Relaxed point defects in TlGa3N4 (I-42m)

Each is one defect in a periodic cell, named by the atoms that it adds and removes. Nearby atoms may have rearranged, and its site needn't be the most stable one. Unless it was free, the lattice is the bulk crystal's, which may come from another functional.

One N vacancy (Ga30N39Tl10, charge +3), loosely relaxed in r2SCAN:
79
Lattice="4.6768 0 9.2669 -9.3536 4.6768 0 -4.6768 -9.3536 0" pbc="T T T"
Tl -4.68 -0.014 0.002
Ga -6.996 2.298 0.001
N -10.59 -6.018 1.238
N -6.021 -5.901 1.241
N -8.089 -3.368 1.248
N -3.391 -3.37 1.267
N -10.725 -1.352 1.261
N -5.97 -1.29 1.26
N -1.285 -1.293 1.278
N -8.063 1.279 1.264
N -3.365 1.275 1.25
Ga -2.372 -4.669 2.304
Ga -7.065 -4.611 2.339
Ga -9.368 -2.353 2.309
Ga -4.689 -2.325 2.326
Ga -7.015 -0.017 2.32
Ga -2.355 -0.007 2.318
Ga -9.355 2.301 2.316
Ga -4.622 2.284 2.335
Ga -4.987 -6.768 2.553
Ga -11.452 -4.987 2.556
N -1.062 -3.655 3.347
N -8.304 -5.73 3.384
N -3.643 -5.725 3.378
N -10.407 -3.643 3.382
N -5.734 -3.618 3.379
N -8.329 -1.066 3.354
N 1.049 -1.062 3.367
N -3.62 -1.049 3.378
N -5.724 1.04 3.374
N -1.042 1.048 3.364
Tl -2.351 -7.018 4.647
Tl -7.02 -2.317 4.629
Tl -2.319 -2.339 4.616
Ga -9.368 -0.014 4.614
Ga -4.673 -0.007 4.634
Ga 0.016 0.008 4.644
Ga -9.325 -4.686 4.674
Ga -4.694 -4.636 4.66
Tl -6.988 2.281 4.692
Tl -2.384 2.345 4.701
N -3.621 -8.3 5.898
N -5.721 -5.727 5.892
N -1.058 -5.73 5.876
N -8.298 -3.614 5.902
N -3.607 -3.62 5.88
N 1.02 -3.627 5.878
N -5.728 -1.043 5.893
N -1.047 -1.041 5.873
N -3.633 1.045 5.911
N -5.723 3.63 5.913
Ga -0.007 -7.002 6.92
Ga -7.008 -4.674 6.928
Ga -2.333 -4.677 6.94
Ga -4.629 -2.318 6.904
Ga -0.016 -2.329 6.942
Ga -7.014 0.038 6.909
Ga -4.678 -7.018 6.954
Ga -2.326 -0.008 6.953
Ga 2.321 -0.012 6.951
Ga -4.687 2.327 6.959
N -1.277 -8.038 8.021
N -3.383 -5.97 7.991
N -5.928 -3.412 7.97
N -1.298 -3.384 7.997
N -3.385 -1.29 8.006
N 1.287 -1.294 8.002
N -8.099 -1.25 7.975
N -5.97 1.281 8.019
N -1.282 1.277 8.001
N -3.351 3.389 8.024
Ga -6.811 -2.129 9.002
Tl -4.787 4.563 9.156
Ga -2.36 -7.002 9.265
Tl -4.637 -4.685 9.256
Tl -0.01 -4.624 9.265
Ga -2.336 -2.333 9.264
Ga 2.317 -2.345 9.256
Tl -4.644 0.014 9.257

One N vacancy (Ga30N39Tl10, charge +1), loosely relaxed in r2SCAN:
79
Lattice="4.6768 0 9.2669 -9.3536 4.6768 0 -4.6768 -9.3536 0" pbc="T T T"
Ga -2.291 -2.285 0.001
Tl -13.748 -4.399 0.26
N -10.612 -6.025 1.233
N -6.011 -5.914 1.231
N -8.092 -3.382 1.242
N -10.726 -1.354 1.239
N -1.208 -1.218 1.224
N -3.364 -3.353 1.257
N -5.971 -1.292 1.253
N -8.079 1.27 1.25
N -3.367 1.279 1.253
Ga -2.365 -4.68 2.296
Ga -7.053 -4.641 2.319
Ga -9.385 -2.358 2.292
Ga -0.018 -2.35 2.292
Ga -4.678 -2.327 2.314
Ga -7.028 -0.012 2.306
Ga -2.326 -0.018 2.297
Ga -4.648 2.295 2.317
Ga -4.895 -6.89 2.433
Ga -11.59 -4.889 2.416
N -10.44 -3.655 3.342
N -1.064 -3.65 3.346
N -8.334 -1.072 3.345
N -8.311 -5.734 3.369
N -3.649 -5.748 3.352
N -5.73 -3.625 3.365
N 1.043 -1.082 3.393
N -3.617 -1.048 3.373
N -5.733 1.035 3.367
N -1.06 1.047 3.4
Tl -2.356 -7.032 4.638
Ga -9.355 -4.689 4.638
Ga -4.696 -4.668 4.638
Tl -7.024 -2.33 4.624
Tl -2.324 -2.341 4.622
Ga -9.364 -0.014 4.613
Ga -4.674 0.002 4.633
Ga 0.016 0.001 4.661
Tl -6.993 2.301 4.679
Tl -2.388 2.337 4.687
N -3.606 -8.313 5.917
N -5.731 -5.73 5.892
N -1.062 -5.738 5.871
N -8.313 -3.62 5.871
N -3.617 -3.633 5.874
N 1.027 -3.636 5.882
N -5.729 -1.051 5.884
N -1.054 -1.048 5.891
N -3.656 1.053 5.924
N -5.724 3.627 5.896
Ga -4.681 -7.023 6.949
Ga -0.024 -7.03 6.938
Ga -7.046 -4.695 6.942
Ga -2.335 -4.683 6.939
Ga -4.661 -2.339 6.917
Ga -7.01 0.021 6.929
Ga -0.001 -2.332 6.954
Ga -2.348 -0.005 6.955
Ga 2.385 0 7.001
Ga -4.677 2.381 7.005
N -3.381 -5.978 7.99
N -5.949 -3.412 7.966
N -1.294 -3.392 7.999
N -8.093 -1.266 7.969
N -3.397 -1.302 8.002
N 1.295 -1.289 8.005
N -5.97 1.286 8.013
N -1.296 1.282 7.999
N -1.222 -8.092 8.066
N -3.417 3.446 8.065
Ga -6.976 -2.296 9.12
Ga -2.334 -7.031 9.244
Tl -4.663 -4.697 9.246
Ga -2.366 2.323 9.243
Tl 0.019 -4.631 9.264
Ga -2.341 -2.34 9.261
Tl -4.688 -0.015 9.256
Tl -0.001 -0.002 9.261

One N vacancy (Ga30N39Tl10, charge +2, atomic moments summing to 0.6 μB), loosely relaxed in r2SCAN:
79
Lattice="4.6768 0 9.2669 -9.3536 4.6768 0 -4.6768 -9.3536 0" pbc="T T T"
Tl -4.677 -0.008 -0.001
Tl -13.872 -4.526 0.156
N -10.601 -6.026 1.234
N -6.017 -5.907 1.233
N -8.091 -3.377 1.244
N -10.731 -1.355 1.246
N -1.24 -1.249 1.244
N -3.374 -3.355 1.26
N -5.971 -1.291 1.256
N -8.073 1.27 1.257
N -3.367 1.278 1.252
Ga -2.372 -4.674 2.298
Ga -7.058 -4.626 2.329
Ga -9.381 -2.357 2.296
Ga -4.683 -2.324 2.32
Ga -7.023 -0.016 2.313
Ga -2.34 -0.017 2.302
Ga -9.37 2.312 2.297
Ga -4.635 2.289 2.326
Ga -4.948 -6.83 2.495
Ga -11.533 -4.939 2.475
N -1.065 -3.655 3.346
N -8.335 -1.072 3.347
N -8.308 -5.733 3.374
N -3.648 -5.738 3.363
N -10.43 -3.651 3.354
N -5.732 -3.62 3.371
N 1.04 -1.078 3.381
N -3.618 -1.046 3.377
N -5.73 1.037 3.371
N -1.053 1.043 3.386
Tl -2.355 -7.028 4.642
Ga -9.347 -4.689 4.649
Ga -4.696 -4.652 4.648
Tl -7.024 -2.324 4.627
Tl -2.322 -2.341 4.619
Ga -9.367 -0.016 4.613
Ga -4.674 0 4.636
Ga 0.018 0.001 4.657
Tl -6.991 2.291 4.684
Tl -2.388 2.341 4.694
N -3.607 -8.312 5.912
N -5.725 -5.733 5.889
N -1.063 -5.735 5.87
N -8.308 -3.62 5.879
N -3.613 -3.628 5.876
N 1.022 -3.632 5.879
N -5.729 -1.047 5.888
N -1.054 -1.045 5.884
N -3.647 1.055 5.923
N -5.723 3.627 5.901
Ga -4.677 -7.024 6.95
Ga -0.021 -7.021 6.927
Ga -7.03 -4.689 6.929
Ga -2.333 -4.681 6.939
Ga -4.648 -2.33 6.91
Ga -0.008 -2.33 6.948
Ga -7.013 0.03 6.918
Ga -2.341 -0.006 6.956
Ga 2.367 -0.008 6.986
Ga -4.686 2.366 6.994
N -1.24 -8.073 8.05
N -3.382 -5.976 7.988
N -5.937 -3.419 7.961
N -1.297 -3.388 7.998
N -8.101 -1.257 7.965
N -3.393 -1.297 8.004
N 1.29 -1.291 8.002
N -5.972 1.283 8.016
N -1.289 1.277 8
N -3.382 3.42 8.048
Ga -6.901 -2.221 9.053
Ga -2.345 -7.021 9.249
Tl -4.649 -4.695 9.249
Tl 0.007 -4.623 9.264
Ga -2.339 -2.336 9.262
Ga 2.361 -2.302 9.261
Tl -4.671 -0.002 9.254
Ga -2.344 2.306 9.256

One Ga vacancy (Ga29N40Tl10, charge -3), relaxed in r2SCAN:
79
Lattice="4.6768 0 9.2669 -9.3536 4.6768 0 -4.6768 -9.3536 0" pbc="T T T"
Ga -11.654 -2.352 0.004
Tl -4.661 -9.213 0.147
Tl -4.687 -4.839 0.179
N -10.579 -6.017 1.249
N -6.207 -5.876 1.198
N -12.521 -3.485 1.197
N -3.392 -3.365 1.231
N -5.989 -1.293 1.243
N -1.278 -1.312 1.233
N -8.032 1.3 1.247
N -8.129 -3.327 1.25
N -10.634 -1.232 1.257
N -3.401 1.233 1.259
Ga -11.627 -4.696 2.299
Ga -7.088 -4.653 2.297
Ga -2.32 -4.613 2.334
Ga -4.713 -2.368 2.301
Ga -9.385 -2.306 2.324
Ga -2.359 -0.07 2.33
Ga -7.014 -0.002 2.315
Ga -4.65 2.309 2.324
Ga -9.313 2.367 2.303
N -8.332 -5.73 3.399
N -3.532 -5.51 3.437
N -10.378 -3.621 3.396
N -5.783 -3.617 3.367
N -0.983 -3.572 3.369
N -3.686 -1.117 3.377
N 1.113 -1.07 3.376
N -8.306 -1.034 3.385
N -1.148 0.808 3.443
N -5.721 1.03 3.379
Tl -6.867 -7.026 4.454
Tl -2.475 -7.003 4.481
Ga -0.021 -4.681 4.649
Ga -4.668 -4.636 4.628
Tl -2.323 -2.34 4.633
Ga -0.005 -0.054 4.63
Ga -4.651 0.005 4.644
Ga -9.355 -4.671 4.656
Tl -7.02 -2.328 4.656
Tl -6.999 2.319 4.66
N -3.629 -8.321 5.87
N -1.068 -5.752 5.874
N -5.746 -5.709 5.86
N -8.312 -3.616 5.914
N -3.619 -3.59 5.92
N 1.052 -3.642 5.907
N -1.025 -1.102 5.941
N -5.728 -1.03 5.902
N -3.603 1.079 5.864
N -5.723 3.629 5.91
Ga -4.699 -7.019 6.891
Ga -2.326 -4.693 6.948
Ga -4.658 -2.318 6.945
Ga -2.335 0.012 6.908
Ga 2.34 0.015 6.949
Ga -4.632 2.351 6.946
Ga -0.031 -7.002 6.959
Ga -7.023 -4.684 6.96
Ga -0.013 -2.392 6.998
Ga -7.027 -0.008 6.979
N -3.434 -5.988 7.947
N -1.305 -8.068 8.025
N -5.93 -3.376 7.964
N -1.268 -3.446 8.049
N -8.062 -1.298 8.024
N -3.371 -1.269 7.999
N 1.293 -1.293 7.994
N -5.952 1.29 7.994
N -1.292 1.286 7.984
N -3.402 3.413 8.027
Tl -4.668 -4.68 9.245
Ga -2.34 -2.365 9.245
Ga 2.347 -2.338 9.247
Tl -0.015 -0.01 9.244
Ga -2.328 2.362 9.245
Ga -2.391 -7.007 9.264
Tl -4.655 0.014 9.258

One Ga vacancy (Ga29N40Tl10, charge -2, atomic moments summing to 0.7 μB), relaxed in r2SCAN:
79
Lattice="4.6768 0 9.2669 -9.3536 4.6768 0 -4.6768 -9.3536 0" pbc="T T T"
Ga -11.662 -2.355 0.017
Tl -9.334 0.012 0
Tl -4.647 -9.232 0.117
Tl -4.665 -4.814 0.145
N -10.581 -6.015 1.249
N -6.217 -5.841 1.151
N -12.548 -3.48 1.211
N -3.388 -3.365 1.232
N -5.983 -1.292 1.246
N -1.278 -1.304 1.234
N -8.033 1.302 1.249
N -8.117 -3.337 1.252
N -10.632 -1.24 1.259
N -3.397 1.237 1.251
Ga -11.628 -4.692 2.295
Ga -7.089 -4.641 2.32
Ga -2.32 -4.623 2.334
Ga -4.71 -2.369 2.299
Ga -9.378 -2.308 2.326
Ga -2.384 -0.082 2.295
Ga -7.013 0 2.314
Ga -4.652 2.309 2.318
Ga -9.316 2.366 2.303
N -8.329 -5.731 3.396
N -3.542 -5.522 3.429
N -10.377 -3.622 3.392
N -5.776 -3.617 3.373
N -0.983 -3.579 3.366
N -3.673 -1.112 3.377
N 1.107 -1.062 3.372
N -8.3 -1.036 3.383
N -5.715 1.031 3.376
N -1.227 0.807 3.509
Tl -6.93 -6.995 4.546
Tl -2.456 -6.993 4.483
Ga -0.014 -4.681 4.646
Ga -4.662 -4.641 4.628
Tl -2.329 -2.365 4.628
Ga 0.029 -0.054 4.639
Ga -4.658 -0.002 4.639
Ga -9.358 -4.665 4.655
Tl -7.021 -2.325 4.658
Tl -6.995 2.319 4.652
N -3.622 -8.315 5.868
N -5.735 -5.705 5.874
N -1.062 -5.748 5.875
N -8.309 -3.618 5.912
N -3.62 -3.594 5.926
N 1.058 -3.641 5.903
N -1.035 -1.096 5.917
N -5.722 -1.033 5.904
N -3.612 1.068 5.871
N -5.72 3.626 5.903
Ga -4.691 -7.023 6.899
Ga -2.326 -4.697 6.944
Ga -2.335 0.005 6.915
Ga 2.346 0.011 6.942
Ga -0.027 -7.003 6.954
Ga -7.021 -4.674 6.967
Ga 0.002 -2.386 6.986
Ga -4.659 -2.319 6.952
Ga -7.02 -0.008 6.977
Ga -4.643 2.352 6.954
N -1.3 -8.074 8.017
N -3.428 -5.984 7.953
N -5.931 -3.374 7.976
N -1.266 -3.436 8.044
N -8.059 -1.301 8.023
N -3.368 -1.27 8.002
N 1.296 -1.292 7.99
N -5.951 1.287 7.997
N -1.292 1.284 7.981
N -3.395 3.405 8.019
Ga -2.395 -7.03 9.241
Tl -4.671 -4.678 9.248
Ga 2.351 -2.336 9.245
Tl -0.02 -0.016 9.235
Ga -2.326 2.358 9.246
Ga -2.339 -2.358 9.252

One Tl vacancy (Ga30N40Tl9, charge -3), loosely relaxed in r2SCAN:
79
Lattice="4.6768 0 9.2669 -9.3536 4.6768 0 -4.6768 -9.3536 0" pbc="T T T"
Tl -4.657 -4.7 0.003
Ga -11.753 -2.403 0.019
Ga -2.275 -2.28 0.02
Tl -9.364 0.017 0.005
N -12.754 -3.404 1.249
N -3.387 -3.391 1.245
N -10.642 -1.287 1.242
N -10.647 -5.974 1.264
N -5.97 -5.971 1.256
N -8.062 -3.388 1.257
N -5.963 -1.286 1.251
N -1.276 -1.276 1.25
N -8.058 1.293 1.26
N -3.382 1.295 1.263
Ga -0.024 -2.271 2.249
Ga -2.27 -0.02 2.25
Ga -4.651 -7.083 2.253
Ga -11.758 -4.653 2.25
Ga -7.008 -4.691 2.304
Ga -2.339 -4.682 2.312
Ga -9.368 -2.342 2.308
Ga -4.663 -2.337 2.305
Ga -7.018 0.01 2.302
Ga -4.673 2.338 2.305
N -8.297 -5.732 3.373
N -3.631 -5.73 3.372
N -10.398 -3.638 3.364
N -5.724 -3.625 3.364
N -1.035 -3.634 3.364
N -8.296 -1.056 3.366
N 1.051 -1.058 3.382
N -3.63 -1.045 3.367
N -5.727 1.047 3.37
N -1.054 1.054 3.384
Tl -2.338 -7.03 4.63
Ga -9.354 -4.677 4.63
Ga -4.675 -4.682 4.63
Tl -7.018 -2.35 4.645
Tl -2.324 -2.335 4.599
Ga -9.351 -0.002 4.628
Ga -4.67 0.004 4.629
Ga 0.004 0.002 4.628
Tl -2.326 2.335 4.65
Tl -7.008 2.361 4.631
N -3.632 -8.311 5.894
N -5.725 -5.709 5.898
N -1.04 -5.727 5.885
N -8.302 -3.623 5.878
N -3.621 -3.617 5.886
N 1.054 -3.626 5.886
N -1.051 -1.053 5.894
N -5.724 -1.048 5.888
N -3.639 1.052 5.895
N -5.724 3.626 5.882
Ga -4.678 -7.015 6.948
Ga -2.333 -4.691 6.943
Ga -2.345 0.009 6.95
Ga -0.027 -7.08 7.008
Ga -7.084 -4.7 7.015
Ga -4.684 -2.344 6.955
Ga 0.01 -2.337 6.954
Ga -7.015 0.001 6.96
Ga 2.403 0.025 7.008
Ga -4.653 2.406 7.013
N -1.271 -8.083 8.012
N -3.388 -5.964 8.011
N -5.967 -3.386 8.002
N -1.285 -3.396 8.005
N -8.056 -1.297 7.992
N -3.388 -1.29 8.006
N 1.296 -1.299 7.999
N -5.969 1.289 7.998
N -1.288 1.282 8.015
N -3.398 3.399 8.015
Ga -2.277 -7.077 9.239
Ga -2.398 2.396 9.243
Tl -4.691 -4.693 9.261
Ga -2.335 -2.341 9.262
Tl 0.024 0.014 9.255

One Tl vacancy (Ga30N40Tl9, charge -2, atomic moments summing to 0.7 μB), loosely relaxed in r2SCAN:
79
Lattice="4.6768 0 9.2669 -9.3536 4.6768 0 -4.6768 -9.3536 0" pbc="T T T"
Ga -6.973 -7.055 0.015
Tl -4.657 -4.697 0.002
Ga -11.748 -2.405 0.02
Tl -9.356 0.012 0
N -3.376 -3.383 1.242
N -10.639 -1.284 1.236
N -3.393 -8.063 1.266
N -10.647 -5.969 1.264
N -5.962 -5.965 1.269
N -8.061 -3.39 1.255
N -5.962 -1.289 1.25
N -1.324 -1.309 1.285
N -8.052 1.297 1.255
N -3.388 1.291 1.271
Ga -4.648 -7.073 2.27
Ga -11.757 -4.653 2.25
Ga -7.01 -4.684 2.313
Ga -2.334 -4.683 2.308
Ga -9.369 -2.343 2.304
Ga -4.662 -2.336 2.305
Ga -7.018 0.006 2.302
Ga -2.29 0.002 2.281
Ga -4.681 2.343 2.312
Ga -9.35 2.393 2.261
N -8.296 -5.734 3.377
N -3.629 -5.72 3.369
N -10.398 -3.644 3.359
N -5.717 -3.624 3.364
N -1.036 -3.624 3.358
N -8.3 -1.057 3.364
N 1.051 -1.054 3.38
N -3.624 -1.048 3.366
N -5.726 1.043 3.368
N -1.052 1.057 3.385
Tl -2.339 -7.03 4.607
Ga -9.353 -4.675 4.628
Ga -4.669 -4.677 4.632
Tl -7.015 -2.349 4.636
Tl -2.328 -2.338 4.616
Ga -9.354 -0.006 4.624
Ga -4.67 0.001 4.63
Ga 0.003 0.003 4.629
Tl -7.01 2.347 4.628
Tl -7.004 -7.012 4.664
N -3.622 -8.31 5.893
N -5.714 -5.705 5.899
N -1.04 -5.745 5.889
N -8.299 -3.63 5.883
N -3.618 -3.622 5.895
N 1.05 -3.635 5.884
N -5.722 -1.053 5.888
N -1.049 -1.049 5.894
N -3.642 1.048 5.891
N -5.723 3.625 5.88
Ga -4.677 -7.016 6.946
Ga -2.33 -4.697 6.945
Ga 0.003 -2.344 6.946
Ga -2.343 0.017 6.95
Ga -7.075 -4.705 7.016
Ga -9.347 -2.393 6.991
Ga -4.68 -2.344 6.958
Ga -7.011 -0.002 6.953
Ga 2.379 -0.006 6.979
Ga -4.645 2.405 7.006
N -1.325 -8.043 7.978
N -3.375 -5.979 8.015
N -5.965 -3.387 8.005
N -1.284 -3.402 8.006
N -8.053 -1.299 7.997
N -3.382 -1.287 8.002
N 1.289 -1.299 7.993
N -5.964 1.288 7.992
N -1.286 1.289 8.018
N -3.4 3.401 8.003
Ga -2.4 2.408 9.238
Tl -4.689 -4.689 9.264
Ga -2.336 -2.341 9.26
Ga 2.385 -2.295 9.255
Tl 0.01 0.011 9.255

One interstitial N atom (Ga30N41Tl10, charge +1, atomic moments summing to 1.4 μB), loosely relaxed in r2SCAN:
81
Lattice="4.6768 0 9.2669 -9.3536 4.6768 0 -4.6768 -9.3536 0" pbc="T T T"
Ga -7.03 -6.997 0.007
Tl -9.358 -4.671 0.004
Tl -4.7 -4.679 0.003
Ga -2.365 -2.366 0.006
Ga -7.019 -2.334 0.003
Tl -9.321 0.015 0.009
Tl -4.671 -0.01 0.012
Ga -6.978 2.318 0.013
N -3.82 -7.592 1.043
N -12.307 -3.889 1.058
N -10.525 -6.075 1.266
N -6.08 -5.865 1.267
N -3.411 -3.392 1.264
N -8.106 -3.349 1.257
N -10.668 -1.282 1.259
N -5.968 -1.291 1.265
N -1.282 -1.314 1.275
N -8.043 1.29 1.271
N -3.338 1.252 1.259
Ga -2.364 -4.667 2.314
Ga -7.087 -4.606 2.342
Ga -9.375 -2.328 2.32
Ga -4.69 -2.338 2.329
Ga -7.008 -0.011 2.328
Ga -2.321 -0.018 2.325
Ga -9.333 2.319 2.325
Ga -4.597 2.27 2.342
Ga -4.914 -6.822 2.458
Ga -11.481 -4.923 2.472
N -8.303 -5.735 3.408
N -3.654 -5.693 3.401
N -10.375 -3.641 3.41
N -5.748 -3.611 3.392
N -1.051 -3.639 3.357
N -8.316 -1.051 3.377
N -3.612 -1.064 3.372
N 1.074 -1.082 3.4
N -5.707 1.026 3.384
N -1.058 1.053 3.392
Tl -2.356 -7.014 4.62
Ga -0.012 -4.678 4.63
Tl -2.312 -2.342 4.627
Ga -4.658 -0.023 4.632
Ga 0.015 0.002 4.632
Ga -9.327 -4.682 4.685
Ga -4.692 -4.636 4.666
Tl -7.024 -2.316 4.655
Tl -6.981 2.29 4.676
Tl -2.349 2.347 4.696
N -3.635 -8.295 5.884
N -5.719 -5.714 5.912
N -1.067 -5.724 5.88
N -8.297 -3.618 5.925
N -3.612 -3.606 5.89
N 1.031 -3.618 5.885
N -5.719 -1.035 5.896
N -1.037 -1.046 5.884
N -3.62 1.026 5.896
N -5.719 3.623 5.922
Ga -0.011 -6.996 6.935
Ga -4.64 -2.315 6.927
Ga -7.014 0.034 6.919
Ga 2.303 0.001 6.93
Ga -4.665 2.3 6.941
Ga -4.673 -7.012 6.958
Ga -7.001 -4.663 6.964
Ga -2.346 -4.673 6.95
Ga -0.012 -2.338 6.955
Ga -2.317 -0.008 6.953
N -8.08 -1.231 7.949
N -1.312 -8.044 7.991
N -3.392 -5.962 8.004
N -5.927 -3.368 7.972
N -1.3 -3.387 8.007
N -3.376 -1.278 8.009
N 1.291 -1.296 8.008
N -5.962 1.284 8.017
N -1.272 1.275 8.006
N -3.351 3.354 7.995
Ga -6.91 -2.187 9.113
Tl -4.842 4.504 9.077

One interstitial N atom (Ga30N41Tl10, charge +3), loosely relaxed in r2SCAN:
81
Lattice="4.6768 0 9.2669 -9.3536 4.6768 0 -4.6768 -9.3536 0" pbc="T T T"
Tl -4.692 -4.669 -0.001
N -10.535 -6.038 1.24
N -12.158 -3.471 1.233
N -8.084 -3.354 1.244
N -10.657 -1.3 1.237
N -3.34 1.255 1.246
N -3.919 -7.921 1.259
N -6.065 -5.877 1.253
N -3.406 -3.401 1.258
N -5.955 -1.295 1.254
N -1.288 -1.319 1.276
N -8.025 1.294 1.269
Ga -2.354 -4.666 2.292
Ga -7.08 -4.594 2.34
Ga -9.338 -2.331 2.307
Ga -4.683 -2.34 2.322
Ga -6.989 -0.019 2.318
Ga -2.338 -0.018 2.321
Ga -9.325 2.316 2.314
Ga -4.585 2.263 2.332
Ga -5.047 -6.734 2.583
Ga -11.375 -5.019 2.577
N -1.037 -3.653 3.336
N -8.299 -5.732 3.396
N -3.644 -5.723 3.373
N -10.362 -3.64 3.404
N -5.73 -3.623 3.383
N -8.3 -1.058 3.36
N -3.609 -1.071 3.366
N 1.086 -1.061 3.372
N -5.699 1.032 3.373
N -1.071 1.053 3.397
Tl -2.339 -7.011 4.63
Tl -7.007 -2.318 4.637
Tl -2.287 -2.34 4.599
Ga -9.354 -0.013 4.607
Ga -4.658 -0.034 4.618
Ga 0.023 0.006 4.629
Ga -9.304 -4.683 4.697
Ga -4.67 -4.632 4.66
Tl -6.98 2.267 4.684
Tl -2.385 2.352 4.735
N -3.623 -8.294 5.872
N -5.701 -5.717 5.896
N -1.038 -5.736 5.87
N -8.275 -3.616 5.918
N -3.574 -3.622 5.866
N 1.034 -3.632 5.874
N -1.021 -1.052 5.871
N -5.708 -1.049 5.895
N -3.622 1.008 5.896
N -5.712 3.621 5.917
Ga -4.661 -7.017 6.947
Ga -6.985 -4.67 6.939
Ga -2.312 -4.684 6.933
Ga -9.345 -2.329 6.922
Ga -4.582 -2.322 6.881
Ga -0.003 -2.342 6.94
Ga -7.009 0.036 6.901
Ga -2.294 -0.014 6.938
Ga 2.291 -0.007 6.91
Ga -4.666 2.281 6.92
N -5.874 -3.409 7.948
N -1.296 -8.039 7.986
N -3.366 -5.974 7.983
N -1.28 -3.398 7.997
N -8.067 -1.251 7.968
N -3.354 -1.288 7.996
N 1.301 -1.301 7.997
N -5.958 1.275 8.015
N -1.26 1.276 7.995
N -3.335 3.36 7.994
Ga -6.699 -2.066 8.934
Tl -4.916 4.414 8.99
Tl -4.58 0.052 9.241
Ga -2.352 -7.01 9.263
Tl -4.611 -4.688 9.253
Ga 2.298 -2.385 9.265
Ga -2.316 -2.338 9.258
Tl 0.013 -0.018 9.264
Ga -2.285 2.311 9.265

One interstitial N atom (Ga30N41Tl10, charge -1), loosely relaxed in r2SCAN:
81
Lattice="4.6768 0 9.2669 -9.3536 4.6768 0 -4.6768 -9.3536 0" pbc="T T T"
Ga -7.006 -7.04 0
Tl -9.33 -4.683 0.004
Ga -11.647 -2.333 0.019
Tl -4.647 -0.097 0.007
Tl -9.416 0.027 0.01
Ga -7.002 2.319 0.002
Tl -9.332 4.661 0.014
N -3.928 -2.926 0.934
N -2.779 -3.922 0.962
N -3.39 1.271 1.247
N -10.625 -5.977 1.257
N -5.93 -5.996 1.257
N -12.706 -3.397 1.261
N -7.991 -3.436 1.252
N -10.498 -1.425 1.285
N -1.3 -1.289 1.256
N -6.086 -1.193 1.275
N -8.099 1.323 1.261
Ga -4.637 -7.031 2.31
Ga -11.668 -4.692 2.318
Ga -6.961 -4.703 2.311
Ga -9.248 -2.407 2.338
Ga -0.03 -2.341 2.324
Ga -2.35 -0.013 2.307
Ga -7.073 0.06 2.337
Ga -4.666 2.32 2.312
Ga -2.172 -4.852 2.411
Ga -4.829 -2.224 2.382
N -1.03 1.032 3.346
N -8.266 -5.751 3.355
N -3.593 -5.773 3.41
N -10.359 -3.662 3.376
N -5.731 -3.639 3.408
N -0.99 -3.649 3.444
N -8.282 -1.067 3.418
N 1.059 -1.055 3.374
N -3.64 -1.028 3.405
N -5.73 1.064 3.388
Tl -6.961 -7.025 4.613
Ga -9.303 -4.7 4.618
Ga -4.654 -4.688 4.632
Tl -2.338 -2.348 4.62
Ga 0.007 -0.002 4.627
Tl -2.285 -7.055 4.652
Tl -6.988 -2.335 4.687
Ga -9.312 -0.013 4.691
Ga -4.669 0.028 4.656
Tl -7.009 2.351 4.663
N -3.616 -8.299 5.878
N -5.7 -5.737 5.897
N -1.029 -5.745 5.919
N -8.281 -3.65 5.895
N -3.633 -3.626 5.879
N 1.078 -3.628 5.925
N -5.698 -1.041 5.908
N -1.048 -1.044 5.876
N -3.576 1.066 5.872
N -5.683 3.645 5.872
Ga -2.351 -4.677 6.927
Ga 0.009 -2.325 6.944
Ga 2.371 0.02 6.916
Ga -4.614 2.359 6.908
Ga -4.666 -7.035 6.961
Ga -6.981 -4.684 6.955
Ga -9.321 -2.363 6.957
Ga -4.651 -2.333 6.96
Ga -6.98 0.012 6.978
Ga -2.327 -0.003 6.958
N -1.329 -3.364 7.938
N 1.336 -1.252 7.916
N -5.885 1.33 7.906
N -1.262 -8.075 8.008
N -3.369 -5.98 8.004
N -5.938 -3.398 8.006
N -8.027 -1.32 7.992
N -3.392 -1.272 8.012
N -1.266 1.268 8.022
N -3.352 3.391 8.007
Tl -0.057 -4.718 9.181
Ga 2.383 -2.331 9.193
Ga -2.327 -2.325 9.258
